Relaxed point defects in AgCaSF (Pccm)

Each is one defect in a periodic cell, named by the atoms that it adds and removes. Nearby atoms may have rearranged, and its site needn't be the most stable one. Unless it was free, the lattice is the bulk crystal's, which may come from another functional.

One F vacancy (Ag16Ca16F15S16, charge +1), loosely relaxed in r2SCAN+rVV10:
63
Lattice="0 9.1583 -5.5527 0 -9.1583 -5.5527 -10.6968 0 -5.5527" pbc="T T T"
F -8.239 -0.001 -15.275
S -9.364 2.584 -13.929
Ca -9.291 -1.457 -13.785
Ag -8.032 -4.575 -12.494
F -8.013 -0.024 -12.485
F -5.349 0.013 -12.5
Ca -9.293 -7.7 -11.21
S -9.321 -2.622 -11.096
S -3.987 -2.622 -11.106
Ca -6.659 -1.312 -11.09
Ca -9.356 1.306 -11.125
Ca -3.966 1.309 -11.116
S -6.739 2.628 -11.129
Ag -10.669 4.567 -11.109
S -9.362 6.576 -11.068
Ag -8.018 -4.589 -9.711
Ag -2.668 -4.574 -9.715
F -10.694 0.002 -9.723
F -8.007 0 -9.723
F -5.274 0 -9.722
F -2.477 -0.002 -9.723
Ag -8.018 4.581 -9.724
S -1.328 -2.58 -8.379
Ca -6.656 1.314 -8.359
S -9.321 2.624 -8.35
Ca -4.037 7.847 -8.358
Ca -6.73 -7.848 -8.328
S -3.954 -6.529 -8.317
Ag -10.67 -4.566 -8.329
Ag -5.344 -4.577 -8.329
Ag -0.024 -4.588 -8.33
S -6.739 -2.629 -8.32
Ca -9.356 -1.301 -8.319
Ca -3.965 -1.308 -8.326
S -3.988 2.624 -8.337
Ag -5.349 4.579 -8.331
S -6.707 6.538 -8.339
Ca -1.404 1.459 -8.238
F 0 0.004 -7.07
F -8.012 0.031 -6.961
Ag -8.009 -4.572 -6.941
Ag -2.691 -4.575 -6.944
F -5.349 -0.013 -6.948
F -2.673 0.032 -6.933
Ag -2.669 4.583 -6.945
Ca -1.401 7.704 -5.659
Ag -5.349 -4.576 -5.553
Ag -0.025 -4.567 -5.556
S -3.951 -2.629 -5.572
Ca -6.73 -1.307 -5.569
Ca -1.337 -1.3 -5.579
S -6.71 2.621 -5.559
Ag -5.348 4.579 -5.554
S -1.328 -6.578 -5.513
Ca -4.039 1.313 -5.535
S -1.376 2.624 -5.545
Ag -2.671 -4.59 -4.175
F -5.418 0.001 -4.171
F -2.696 0 -4.17
S -1.376 -2.62 -2.797
Ca -1.338 1.305 -2.764
F -2.675 -0.025 -1.408
F 0.001 0.001 -1.276

One F vacancy (Ag16Ca16F15S16, charge -1), loosely relaxed in r2SCAN+rVV10:
63
Lattice="0 9.1583 -5.5527 0 -9.1583 -5.5527 -10.6968 0 -5.5527" pbc="T T T"
F -8.197 0.02 -15.255
Ca -9.284 -1.434 -13.78
S -9.287 2.666 -13.789
F -10.659 0.003 -12.586
Ag -8.09 -4.59 -12.501
F -8.006 0.004 -12.477
F -5.352 0.036 -12.482
S -9.322 -2.715 -11.115
S -3.973 -2.599 -11.125
Ca -6.658 -1.307 -11.102
Ca -9.374 1.33 -11.124
Ca -3.924 1.357 -11.069
S -6.672 2.654 -11.087
S -9.304 6.594 -11.098
F -8.021 0.022 -9.755
Ag -8.097 -4.616 -9.734
F -2.734 -0.064 -9.651
F -5.336 0.014 -9.72
Ag -8.016 4.63 -9.734
Ag -2.653 -4.426 -9.646
S -1.259 -2.407 -8.507
S -3.987 -6.549 -8.398
S -6.707 -2.609 -8.376
Ca -9.327 -1.382 -8.436
Ca -6.649 1.354 -8.394
S -9.337 2.662 -8.37
Ca -4.062 7.88 -8.374
Ca -6.713 -7.799 -8.285
Ag -5.345 -4.575 -8.346
Ca -4.025 -1.325 -8.281
S -3.944 2.662 -8.343
Ag -5.351 4.598 -8.348
Ag -0.017 4.598 -8.316
S -6.72 6.559 -8.296
Ag -0.089 -4.528 -8.234
Ca -1.387 1.373 -8.203
F -10.603 -0.119 -7.083
F -7.961 -0.014 -7.043
F -5.356 0.084 -6.967
Ag -2.655 -4.938 -6.882
Ag -7.994 -4.523 -6.947
F -2.665 0.002 -6.892
Ag -2.665 4.574 -6.942
Ca -9.188 1.361 -5.728
Ag -5.289 -4.52 -5.58
Ca -1.368 -1.483 -5.599
Ca -6.716 -1.277 -5.561
S -6.704 2.645 -5.577
Ag -5.339 4.601 -5.57
Ca -1.361 7.924 -5.626
Ag -0.282 -4.774 -5.514
S -4.155 -2.407 -5.54
Ca -4.013 1.309 -5.53
S -1.38 2.652 -5.522
Ag -0.01 4.634 -5.499
S -1.039 -7.247 -5.293
F -0.001 -0.044 -4.258
Ag -2.701 -4.379 -4.237
F -2.676 -0.004 -4.168
F -5.448 0.087 -4.144
Ca -1.292 1.273 -2.777
S -1.395 -2.593 -2.735
F -2.711 -0.002 -1.445

One S vacancy (Ag16Ca16F16S15, charge +2), relaxed in r2SCAN+rVV10:
63
Lattice="0 9.1583 -5.5527 0 -9.1583 -5.5527 -10.6968 0 -5.5527" pbc="T T T"
Ca -9.384 -1.251 -13.978
S -9.348 2.605 -13.913
Ag -10.609 -4.56 -13.842
F -10.696 -0.062 -12.469
F -8.057 -0.059 -12.473
F -5.333 0.004 -12.503
Ag -8.015 4.569 -12.476
Ca -9.386 -7.818 -11.107
Ag -10.549 -4.576 -11.109
S -3.887 -2.64 -11.098
Ca -6.603 -1.266 -11.108
Ca -9.385 1.311 -11.105
Ca -3.987 1.333 -11.107
S -6.755 2.601 -11.108
Ag -5.355 4.543 -11.111
S -9.332 6.532 -11.103
F -8.03 -9.14 -9.729
Ag -7.951 -4.69 -9.707
F -10.693 -0.066 -9.742
F -8.062 -0.066 -9.743
F -5.332 0.006 -9.712
F -2.678 -0.027 -9.698
F -0.028 0.019 -9.732
Ag -8.006 4.56 -9.738
S -6.898 -2.678 -8.552
Ag -10.617 -4.558 -8.375
Ca -6.692 1.315 -8.359
Ca -6.689 -7.843 -8.305
S -3.996 -6.502 -8.341
Ag -5.337 -4.515 -8.323
Ca -4.017 -1.312 -8.327
Ca -1.36 1.338 -8.327
S -9.347 2.601 -8.303
S -3.993 2.657 -8.319
Ag -5.338 4.642 -8.347
Ca -4.018 7.847 -8.338
Ca -9.383 -1.253 -8.231
S -1.269 -2.654 -8.128
S -6.893 6.484 -8.116
F -5.385 -0.01 -6.96
Ag -7.95 4.478 -6.954
Ag -2.641 4.592 -6.96
Ag -2.676 -4.603 -6.934
F -8.022 0.018 -6.933
F -2.714 0.032 -6.949
S -1.402 -6.522 -5.553
S -4.076 -2.614 -5.554
Ca -6.7 -1.288 -5.553
Ca -1.462 -1.251 -5.552
Ca -4.047 1.352 -5.555
S -6.761 2.63 -5.558
S -1.354 2.624 -5.551
Ag -5.283 4.555 -5.557
Ag -0.007 4.582 -5.554
Ca -1.347 7.864 -5.554
Ag -2.668 -4.6 -4.179
F -5.378 -0.007 -4.152
F -2.721 0.032 -4.16
Ag -2.633 4.594 -4.153
S -1.279 -2.647 -2.96
Ca -1.361 1.339 -2.779
F -2.67 -0.026 -1.41
F -0.032 0.018 -1.375

One S vacancy (Ag16Ca16F16S15, charge +1, atomic moments summing to 0.6 μB), relaxed in r2SCAN+rVV10:
63
Lattice="0 9.1583 -5.5527 0 -9.1583 -5.5527 -10.6968 0 -5.5527" pbc="T T T"
Ca -9.379 -1.28 -13.984
Ag -10.64 -4.571 -13.85
S -9.339 2.591 -13.859
Ag -8.021 -4.537 -12.474
F -10.694 -0.098 -12.47
F -8.053 -0.093 -12.474
F -5.341 0.003 -12.496
Ag -8.021 4.542 -12.491
Ca -9.376 -7.771 -11.102
Ag -10.503 -4.488 -11.109
S -3.918 -2.629 -11.101
Ca -6.612 -1.301 -11.108
Ca -9.379 1.287 -11.105
Ca -3.983 1.338 -11.106
S -6.737 2.585 -11.107
Ag -5.35 4.541 -11.113
S -9.329 6.528 -11.105
F -8.036 -9.137 -9.733
Ag -8.022 -4.55 -9.74
F -10.694 -0.098 -9.74
F -8.057 -0.098 -9.741
F -5.34 0.004 -9.717
F -2.678 -0.014 -9.704
F -0.019 0.029 -9.733
Ag -8.014 4.536 -9.721
Ag -10.645 -4.565 -8.368
S -6.817 -2.65 -8.441
S -9.337 2.586 -8.355
Ca -6.698 -7.843 -8.314
S -3.989 -6.523 -8.339
Ag -5.347 -4.554 -8.329
Ca -4.022 -1.315 -8.331
Ca -6.7 1.315 -8.344
Ca -1.35 1.329 -8.318
S -3.989 2.636 -8.321
Ag -5.344 4.607 -8.343
Ca -4.021 7.847 -8.334
S -1.326 -2.636 -8.228
Ca -9.38 -1.278 -8.228
S -6.814 6.511 -8.225
F -5.378 -0.011 -6.953
Ag -2.657 4.572 -6.959
Ag -2.647 -4.59 -6.94
F -8.028 0.021 -6.926
F -2.703 0.015 -6.943
S -1.382 -6.479 -5.551
S -4.049 -2.62 -5.553
Ca -6.7 -1.303 -5.552
Ca -1.446 -1.296 -5.554
Ca -4.047 1.347 -5.555
S -6.742 2.642 -5.557
S -1.367 2.605 -5.552
Ag -5.324 4.579 -5.56
Ag -0.004 4.568 -5.556
Ca -1.344 7.859 -5.552
Ag -2.635 -4.582 -4.181
F -5.373 -0.007 -4.155
F -2.711 0.016 -4.166
Ag -2.651 4.575 -4.161
S -1.33 -2.63 -2.866
Ca -1.35 1.33 -2.785
F -2.67 -0.012 -1.403
F -0.021 0.03 -1.371

One Ag vacancy (Ag15Ca16F16S16, charge -1), relaxed in r2SCAN+rVV10:
63
Lattice="0 9.1583 -5.5527 0 -9.1583 -5.5527 -10.6968 0 -5.5527" pbc="T T T"
F -10.689 0.01 -15.275
Ag -10.662 -4.56 -13.864
Ca -9.353 -1.324 -13.879
S -9.328 2.624 -13.87
F -8.01 0.001 -12.5
F -5.359 -0.002 -12.501
Ag -8.027 -4.583 -12.26
Ca -9.338 -7.812 -11.102
Ag -10.688 -4.578 -11.08
Ag -5.361 -4.576 -11.078
S -9.331 -2.626 -11.137
S -3.973 -2.617 -11.12
Ca -6.703 -1.346 -11.103
Ca -9.356 1.32 -11.124
Ca -4.023 1.313 -11.114
S -6.724 2.618 -11.098
Ag -10.659 4.556 -11.118
S -9.316 6.539 -11.093
F -10.69 -0.009 -9.723
F -8.024 -0.008 -9.724
F -5.349 -0.007 -9.724
F -2.677 -0.001 -9.725
Ag -8.018 4.577 -9.714
Ag -2.683 4.576 -9.717
Ag -10.685 -4.577 -8.353
Ag -5.357 -4.585 -8.351
S -9.32 2.619 -8.354
S -6.723 6.541 -8.353
Ca -6.7 -7.814 -8.346
S -3.972 -6.541 -8.33
S -6.71 -2.629 -8.313
S -1.388 -2.62 -8.35
Ca -9.339 -1.344 -8.345
Ca -4.024 -1.325 -8.335
Ca -6.687 1.322 -8.32
Ca -1.321 1.325 -8.331
S -3.954 2.618 -8.349
Ag -5.381 4.556 -8.309
Ca -4.022 7.846 -8.341
Ag -8.023 -4.578 -7.168
Ag -2.677 -4.583 -6.941
F -10.686 -0.001 -6.946
F -8.022 0 -6.946
F -5.334 -0.002 -6.949
F -2.667 -0.001 -6.948
F -0.011 -0.003 -6.949
Ag -2.676 4.588 -6.94
S -1.373 -6.545 -5.569
Ag -5.382 -4.559 -5.566
Ca -6.684 -1.323 -5.573
Ca -1.319 -1.326 -5.563
Ca -4.025 1.323 -5.564
S -6.711 2.622 -5.579
Ca -1.321 7.846 -5.557
S -3.951 -2.619 -5.545
S -1.393 2.618 -5.546
F -8.024 0.005 -4.171
F -5.348 0.01 -4.172
F -2.674 0 -4.171
Ag -2.657 4.576 -4.163
S -1.371 -2.618 -2.775
Ca -1.32 1.312 -2.782
F -2.668 0 -1.396

One Ca vacancy (Ag16Ca15F16S16, charge -2), relaxed in r2SCAN+rVV10:
63
Lattice="0 9.1583 -5.5527 0 -9.1583 -5.5527 -10.6968 0 -5.5527" pbc="T T T"
F -7.946 -0.09 -15.151
Ca -9.358 -1.284 -13.898
S -9.315 2.667 -13.753
F -10.691 0.007 -12.468
F -8.024 0.006 -12.465
F -5.381 -0.002 -12.509
Ag -10.582 -4.747 -11.104
S -9.325 -2.68 -11.11
S -3.943 -2.578 -11.11
Ca -6.697 -1.332 -11.112
Ca -4.048 1.329 -11.112
Ca -9.355 1.351 -11.111
S -6.676 2.628 -11.112
S -9.322 6.547 -11.111
F -10.69 0.01 -9.756
F -8.032 0.004 -9.759
Ag -7.998 -4.693 -9.723
F -5.378 0 -9.716
F -2.715 0.022 -9.723
Ag -8.026 4.623 -9.719
F -0.081 -0.097 -9.6
S -9.313 2.667 -8.471
Ca -6.731 -7.828 -8.373
S -6.704 -2.645 -8.365
Ca -1.289 1.327 -8.377
S -3.971 -6.566 -8.348
Ag -5.341 -4.609 -8.336
Ag -0.008 -4.557 -8.315
S -1.425 -2.629 -8.292
Ca -9.358 -1.286 -8.33
Ca -4.023 -1.296 -8.334
Ca -6.73 1.331 -8.297
S -3.971 2.589 -8.324
Ag -5.337 4.552 -8.33
S -6.702 6.514 -8.307
Ca -4.022 7.863 -8.34
F -7.942 -0.093 -7.077
F -2.644 0.008 -6.956
F -2.708 -9.135 -6.946
Ag -2.685 -4.577 -6.931
Ag -8.031 -4.531 -6.948
F -5.321 0.03 -6.945
Ag -8 4.474 -6.943
Ag -2.663 4.581 -6.948
S -1.481 -6.523 -5.556
Ag -5.37 -4.525 -5.556
S -4.012 -2.563 -5.559
Ca -1.326 -1.323 -5.559
Ca -6.74 -1.216 -5.561
Ca -3.991 1.334 -5.559
S -6.671 2.641 -5.561
S -1.411 2.621 -5.565
Ag -5.267 4.577 -5.555
Ag -0.005 4.583 -5.554
Ca -1.288 7.936 -5.558
Ag -2.677 -4.583 -4.178
F -5.318 0.032 -4.172
F -2.652 0.008 -4.162
Ag -2.659 4.575 -4.16
Ag -0.01 -4.557 -2.79
S -1.425 -2.63 -2.826
Ca -1.291 1.328 -2.738
F -0.086 -0.102 -1.521

One interstitial F atom (Ag16Ca16F17S16, charge +1), loosely relaxed in r2SCAN+rVV10:
65
Lattice="0 9.1583 -5.5527 0 -9.1583 -5.5527 -10.6968 0 -5.5527" pbc="T T T"
F -10.679 0 -15.146
Ca -9.203 -1.133 -13.847
S -9.316 2.656 -13.818
F -5.308 0.091 -12.451
F -2.666 0.032 -12.415
F -7.946 0.107 -12.417
F -10.634 0.101 -12.348
Ag -10.365 -5.039 -11.614
S -9.474 -2.712 -11.248
S -4.019 -2.592 -11.146
Ca -6.624 -1.244 -11.095
Ca -9.315 -7.882 -11.009
Ca -1.38 -1.275 -10.969
Ca -9.315 1.405 -10.989
Ca -4.003 1.389 -11.025
S -6.697 2.691 -11.015
S -9.331 6.606 -10.983
Ag -7.973 -4.607 -9.987
Ag -8.023 4.658 -10.013
F -7.908 -9.085 -9.676
F -8.027 -0.017 -9.678
F -5.333 0.033 -9.675
F -2.684 0.132 -9.65
F -10.655 0.089 -9.568
F -1.994 -2.285 -8.982
Ag -10.687 -4.568 -8.813
Ag -5.337 -4.503 -8.616
Ag -5.274 4.635 -8.649
S -6.843 -2.626 -8.469
Ca -6.61 -7.741 -8.275
S -3.914 -6.421 -8.264
Ca -3.935 -1.276 -8.339
Ca -6.648 1.313 -8.264
S -6.678 6.586 -8.282
Ca -3.987 7.896 -8.259
Ca -9.368 -1.25 -8.185
Ca -1.298 1.363 -8.237
S -9.233 2.622 -8.174
S -3.948 2.661 -8.22
S -0.355 -2.822 -7.255
Ag -7.801 4.522 -7.273
Ag -8.017 -4.552 -7.207
Ag -2.612 -4.53 -7.161
Ag -2.681 4.671 -7.211
F -7.963 -0.009 -6.868
F -5.299 -0.014 -6.907
F -2.61 0.032 -6.871
F -10.695 0.022 -6.81
Ag -0.005 4.712 -6.04
Ag -5.34 4.578 -5.857
Ag -5.335 -4.526 -5.849
S -3.897 -2.602 -5.647
Ca -6.611 -1.295 -5.498
Ca -3.99 1.363 -5.517
S -6.662 2.607 -5.487
S -1.404 -6.564 -5.377
Ca -1.342 -1.127 -5.353
S -1.295 2.757 -5.368
Ag -2.647 -4.531 -4.417
Ag -2.795 4.613 -4.437
F -5.288 0.036 -4.115
F -2.676 0.125 -4.043
Ag -0.12 4.431 -3.352
S -1.314 -2.595 -2.765
Ca -1.308 1.371 -2.61

One interstitial F atom (Ag16Ca16F17S16, charge -1), loosely relaxed in r2SCAN+rVV10:
65
Lattice="0 9.1583 -5.5527 0 -9.1583 -5.5527 -10.6968 0 -5.5527" pbc="T T T"
S -9.478 2.574 -14.064
Ca -9.385 -1.338 -13.888
F -8.036 -0.03 -12.528
F -5.404 -0.021 -12.521
S -7.105 2.903 -11.627
Ca -9.374 -7.846 -11.108
S -9.318 -2.664 -11.126
Ca -6.716 -1.378 -11.137
Ca -4.063 1.223 -11.133
Ca -9.361 1.311 -11.127
Ag -5.394 4.539 -11.104
Ag -10.666 4.583 -11.091
S -9.41 6.634 -11.069
S -3.974 -2.596 -11.046
F -8.002 0.027 -9.76
Ag -8.043 -4.696 -9.701
F -5.359 -0.227 -9.721
F -10.663 -0.024 -9.718
F -2.711 0.038 -9.671
F -0.033 -0.019 -9.71
F -5.32 2.249 -9.703
Ag -7.989 4.496 -9.716
Ag -2.705 4.493 -9.704
F -8.041 9.128 -9.734
Ca -6.737 -7.844 -8.387
S -6.724 -2.602 -8.371
S -6.733 6.484 -8.383
S -3.997 -6.581 -8.324
Ag -5.361 -4.598 -8.325
S -1.38 -2.661 -8.301
Ca -3.987 -1.369 -8.301
Ca -9.345 -1.292 -8.335
Ca -6.642 1.233 -8.316
Ca -1.342 1.318 -8.302
S -9.244 2.597 -8.292
Ag -10.673 4.537 -8.321
Ag -5.304 4.549 -8.309
Ca -4.019 7.818 -8.336
S -3.58 2.938 -7.766
Ag -8.159 -4.212 -6.98
F -2.682 9.116 -6.957
Ag -2.705 -4.592 -6.944
F -8.007 -0.036 -6.926
F -5.3 -0.009 -6.922
F -2.66 -0.026 -6.906
F -0.005 -0.022 -6.94
Ag -7.998 4.562 -6.927
Ag -2.521 4.982 -6.885
S -1.46 -6.561 -5.583
Ca -6.679 -1.338 -5.55
S -6.704 2.579 -5.556
Ag -0.028 -4.623 -5.549
S -3.968 -2.672 -5.499
Ca -1.317 -1.336 -5.548
Ca -3.968 1.315 -5.489
Ag -5.336 4.561 -5.538
Ca -1.35 7.871 -5.54
S -1.217 2.566 -5.362
F -5.35 -0.033 -4.164
Ag -2.647 4.457 -4.173
F -2.667 -0.031 -4.147
Ag -0.022 -4.567 -2.782
S -1.28 -2.518 -2.817
Ca -1.323 1.308 -2.769
F -0.001 0.038 -1.384

One interstitial S atom (Ag16Ca16F16S17, charge -2), loosely relaxed in r2SCAN+rVV10:
65
Lattice="0 9.1583 -5.5527 0 -9.1583 -5.5527 -10.6968 0 -5.5527" pbc="T T T"
Ca -9.384 -1.404 -14.065
S -9.402 2.476 -14.035
Ag -10.681 -4.633 -13.69
Ag -10.645 4.509 -13.687
F -5.479 0.065 -12.792
F -8.08 -0.023 -12.726
Ag -8.135 4.582 -12.16
Ag -7.988 -4.561 -12.147
Ca -6.743 -1.221 -11.351
S -9.333 -2.615 -11.304
S -4.032 -2.022 -11.313
Ca -4.038 1.115 -11.302
Ca -9.393 1.237 -11.28
S -6.84 2.625 -11.328
S -9.437 6.508 -11.272
Ag -10.639 -4.607 -10.929
Ag -5.173 4.395 -10.492
Ag -5.543 -3.814 -10.256
F -8.075 -0.036 -9.872
F 0 -0.05 -9.861
F -5.501 0.015 -9.823
F -2.612 0.046 -9.797
Ag -2.48 4.336 -9.558
Ag -2.579 -4.535 -9.543
Ag -7.989 -4.854 -9.42
Ag -7.936 4.421 -9.392
S -4.102 2.541 -8.823
Ca -6.749 -7.829 -8.592
S -1.38 -2.66 -8.478
Ca -9.375 -1.39 -8.512
Ca -4.051 -1.307 -8.534
S -9.368 2.534 -8.514
S -6.735 6.479 -8.544
S -6.799 -2.714 -8.446
Ca -6.753 1.313 -8.439
Ca -1.347 1.324 -8.432
S -3.952 -6.628 -8.264
Ag -5.503 -4.794 -7.703
Ag -5.416 4.559 -7.735
F -8.037 -0.147 -7.125
F -5.394 -0.052 -7.112
F -0.038 -0.123 -7.147
F -10.695 -0.047 -7.146
F -2.71 -0.049 -7.118
Ag -2.528 5.256 -6.96
Ag -2.763 -4.709 -6.787
S -4.025 -2.692 -5.758
Ca -1.378 -1.382 -5.762
S -4.041 3.839 -5.792
S -1.272 -6.589 -5.711
Ca -6.698 -1.411 -5.714
Ca -9.389 1.224 -5.733
Ca -4.027 1.219 -5.72
S -1.203 2.397 -5.706
S -6.948 2.496 -5.737
Ca -1.347 7.904 -5.694
Ag -0.076 4.489 -5.373
F -2.701 -0.079 -4.351
F -5.389 -0.043 -4.364
F -0.016 -0.153 -4.336
F -8.049 -0.124 -4.339
S -1.306 -2.649 -3.061
Ca -4.055 -1.313 -2.954
Ca -1.317 1.299 -3.025
F -2.583 0.011 -1.652

One interstitial S atom (Ag16Ca16F16S17, charge -1, atomic moments summing to 0.7 μB), loosely relaxed in r2SCAN+rVV10:
65
Lattice="0 9.1583 -5.5527 0 -9.1583 -5.5527 -10.6968 0 -5.5527" pbc="T T T"
F -10.693 -0.029 -15.426
Ca -9.374 -1.376 -14.065
S -9.4 2.497 -14.038
Ag -10.661 -4.602 -13.686
Ag -10.646 4.532 -13.685
F -5.464 0.029 -12.754
F -8.073 -0.019 -12.71
Ag -8.012 -4.522 -12.187
Ag -8.126 4.577 -12.17
S -9.358 -2.6 -11.296
S -4.109 -2.201 -11.286
Ca -6.758 -1.255 -11.326
Ca -9.39 1.244 -11.275
Ca -4.064 1.168 -11.296
S -6.834 2.628 -11.318
S -9.425 6.509 -11.285
Ag -10.672 -4.594 -10.932
Ag -5.215 4.434 -10.517
Ag -5.563 -4.083 -10.446
F -8.071 -0.026 -9.865
F -5.481 0.002 -9.848
F -2.66 0.003 -9.837
Ag -2.499 4.332 -9.558
Ag -2.566 -4.477 -9.456
Ag -8.061 -4.783 -9.422
Ag -7.946 4.422 -9.41
S -4.108 2.534 -8.811
Ca -6.735 -7.825 -8.544
S -6.773 -2.727 -8.534
S -1.36 -2.626 -8.474
Ca -9.37 -1.357 -8.496
Ca -4.071 -1.343 -8.538
Ca -6.741 1.312 -8.47
Ca -1.366 1.302 -8.467
S -9.366 2.547 -8.483
S -6.73 6.446 -8.515
S -3.987 -6.608 -8.248
Ag -5.481 -4.721 -7.756
Ag -5.368 4.484 -7.736
F -8.03 -0.094 -7.103
F -5.424 -0.075 -7.123
F -2.722 -0.058 -7.136
F -0.037 -0.089 -7.146
Ag -2.467 5.306 -7.008
Ag -2.78 -4.706 -6.747
S -4.027 -2.679 -5.751
Ca -1.374 -1.363 -5.763
S -3.732 3.745 -5.804
S -1.292 -6.595 -5.711
Ca -6.722 -1.427 -5.712
Ca -4.063 1.132 -5.725
Ca -9.36 1.275 -5.723
S -1.226 2.4 -5.694
S -6.844 2.615 -5.708
Ca -1.34 7.903 -5.683
Ag -0.072 4.491 -5.366
F -8.039 -0.081 -4.345
F -5.418 -0.062 -4.345
F -2.718 -0.077 -4.326
F -0.02 -0.113 -4.327
S -1.293 -2.612 -3.088
Ca -1.347 1.284 -2.979
Ca -4.076 -1.336 -2.947
F -2.644 -0.037 -1.599
F -0.006 -0.025 -1.566

One interstitial Ag atom (Ag17Ca16F16S16, charge +1), loosely relaxed in r2SCAN+rVV10:
65
Lattice="0 9.1583 -5.5527 0 -9.1583 -5.5527 -10.6968 0 -5.5527" pbc="T T T"
F -10.67 -0.037 -15.258
Ca -9.315 -1.396 -13.896
S -9.339 2.545 -13.897
Ag -10.69 4.489 -13.89
F -5.438 -0.068 -12.519
F -10.614 -0.047 -12.488
F -8.02 -0.033 -12.494
Ag -8.018 4.514 -12.483
Ca -4.109 1.132 -11.214
Ca -9.325 -7.883 -11.115
Ag -10.678 -4.562 -11.11
Ag -5.348 -4.607 -11.071
S -9.337 -2.625 -11.094
S -3.976 -2.647 -11.119
Ca -6.734 -1.401 -11.096
Ca -9.313 1.314 -11.086
S -6.702 2.547 -11.101
Ag -5.337 4.482 -11.07
S -9.303 6.479 -11.083
Ag -8.015 -4.62 -9.706
F -10.668 -0.04 -9.729
F -8.023 -0.042 -9.716
F -5.376 -0.039 -9.734
F -2.68 0.031 -9.721
Ag -2.713 3.156 -9.739
Ag -8.026 4.538 -9.709
F -8.031 9.116 -9.723
Ca -6.733 -7.85 -8.352
Ca -4.029 -1.334 -8.391
S -9.299 2.595 -8.356
S -3.968 -6.61 -8.325
Ag -5.347 -4.641 -8.306
S -6.739 -2.68 -8.345
S -1.377 -2.644 -8.314
Ca -9.319 -1.351 -8.32
Ca -6.723 1.271 -8.321
Ag -5.385 4.596 -8.299
S -6.718 6.536 -8.349
Ca -4.089 7.88 -8.278
Ca -1.247 1.16 -8.242
S -4.155 2.577 -8.041
Ag -2.674 4.543 -7.013
F -2.673 9.106 -6.957
Ag -2.679 -4.618 -6.881
F -10.687 -0.04 -6.938
F -8.021 -0.037 -6.942
F -5.366 -0.045 -6.947
F -2.671 -0.038 -6.941
Ag -8.033 4.551 -6.93
S -1.204 -6.586 -5.826
S -4.135 -2.621 -5.791
Ca -6.727 -1.355 -5.566
Ca -1.257 -1.253 -5.625
S -1.387 2.549 -5.563
Ag -0.001 4.518 -5.554
Ca -4.037 1.247 -5.495
S -6.752 2.595 -5.525
Ca -1.32 7.822 -5.493
Ag -2.629 -3.403 -4.179
F -2.678 -0.112 -4.169
F -5.374 -0.043 -4.157
Ag -2.672 4.532 -4.169
Ca -1.316 1.249 -2.834
Ag -0.004 4.552 -2.789
S -1.199 -2.621 -2.517

One interstitial Ca atom (Ag16Ca17F16S16, charge +2), loosely relaxed in r2SCAN+rVV10:
65
Lattice="0 9.1583 -5.5527 0 -9.1583 -5.5527 -10.6968 0 -5.5527" pbc="T T T"
F -10.666 -0.028 -15.133
F -8.039 0.043 -15.095
S -9.337 2.501 -13.751
Ca -9.338 -1.339 -13.736
Ca -6.671 1.303 -13.7
F -5.396 -0.173 -12.425
F -10.658 0.02 -12.36
F -8.008 -0.039 -12.338
Ag -10.482 -4.805 -11.656
S -9.351 -2.703 -10.951
S -3.981 -2.587 -10.96
Ca -6.762 -1.43 -10.987
Ca -3.989 0.663 -10.976
Ca -9.32 1.298 -10.966
S -6.651 2.612 -10.981
Ca -9.38 -7.83 -10.94
Ca -4.069 3.517 -10.914
S -9.274 6.452 -10.943
Ag -7.883 -4.577 -9.963
Ag -8.197 4.337 -9.904
F -8.024 -0.051 -9.577
F -10.654 0.001 -9.559
F -5.41 -0.177 -9.511
F -2.597 -0.147 -9.506
Ag -10.476 -4.604 -8.786
Ag -5.311 -4.683 -8.462
Ag -5.448 4.525 -8.479
S -4.041 2.553 -8.319
S -6.701 6.54 -8.272
Ca -3.977 7.732 -8.279
S -1.298 -2.575 -8.152
Ca -9.338 -1.339 -8.17
Ca -6.691 1.283 -8.213
Ca -1.312 1.298 -8.202
S -9.347 2.654 -8.151
S -6.72 -2.722 -8.141
Ca -3.998 -1.417 -8.111
S -3.918 -6.593 -7.983
Ag -2.483 -4.597 -7.557
Ag -2.654 4.45 -7.527
Ag -8.159 -4.738 -7.226
Ag -7.932 4.611 -7.157
F -2.57 8.975 -6.873
F -10.665 -0.024 -6.778
F -8.036 0.04 -6.811
F -5.33 -0.011 -6.795
F -2.67 0.009 -6.812
Ag -0.038 4.553 -6.043
Ag -6.127 -3.842 -5.781
Ag -5.306 4.584 -5.712
Ca -1.275 -1.19 -5.452
S -3.937 -2.741 -5.425
Ca -6.722 -1.094 -5.372
Ca -3.983 1.304 -5.42
S -6.639 2.603 -5.401
S -1.385 2.603 -5.409
Ca -1.213 7.736 -5.379
S -1.43 -6.531 -5.347
Ag -1.947 -3.997 -4.657
Ag -2.627 4.616 -4.749
F -5.299 0.032 -4.002
F -2.654 -0.02 -4.035
Ag -0.009 4.622 -3.291
S -1.271 -2.691 -2.569
Ca -1.303 1.275 -2.62
